Crystal record: Sc6Te2S (C2/m)

The starting structure is a guess, made by putting other elements into another crystal's structure, and relaxing or resizing it with learned potentials.

We optimised the atoms and lattice with plane-wave PBEsol in VASP, keeping the symmetry. We then ran mBEEF (VASP) and r2SCAN (GPAW) on the result. For comparison we relaxed it with the machine-learned potential PET-OMat-S.

Computing times, on virtual CPUs of a shared Intel Xeon server
Method | k-points | One run
PBEsol (VASP) | 10×10×4 | not given
mBEEF (VASP) | 10×10×4 | not given
r2SCAN (GPAW) | 10×10×4 | 94 min on 8 CPUs
PET-OMat-S | n/a | under 1 s on 1 CPU
One run is the wall time to compute the 9-atom cell from scratch, at fixed geometry with those k-points, plus any analysis of its bands, orbitals and charges, which differs between methods.

The formation energy's elemental references include the S8 molecule. mBEEF is a meta-GGA that was fitted to molecules, solids and adsorption together. The density of states is a broadened average over interpolated bands, and can be 20% or more from the value at the Fermi level itself.

The crystal is monoclinic (C2/m). Its primitive cell in extended XYZ format, in Å:
9
Lattice="5.6432 -1.8827 -0.0505 5.6432 1.8827 -0.0505 -0.256 0 9.0338" pbc="T T T"
S 0 0 0
Sc 0.491 0 2.479
Sc 10.539 0 6.453
Sc 4.085 0 0.427
Sc 6.946 0 8.505
Sc 4.006 0 4.106
Sc 7.024 0 4.827
Te 2.606 0 6.736
Te 8.424 0 2.197

Property | Method and value
Formation energy (eV/atom) | PBEsol gives −1.054, PET-OMat-S gives −0.980
Volume per atom (Å³) | PBEsol gives 21.32, PET-OMat-S gives 22.29
Bulk modulus (GPa) | PET-OMat-S gives 73
Density of states at E_F (states/eV per atom) | PBEsol gives 0.80, mBEEF gives 0.70, r2SCAN gives 0.71

It has no band gap in PBEsol, and the states at the Fermi level are mainly Sc d.

At 0 K, PET-OMat-S finds no imaginary vibration in a supercell of 36 atoms.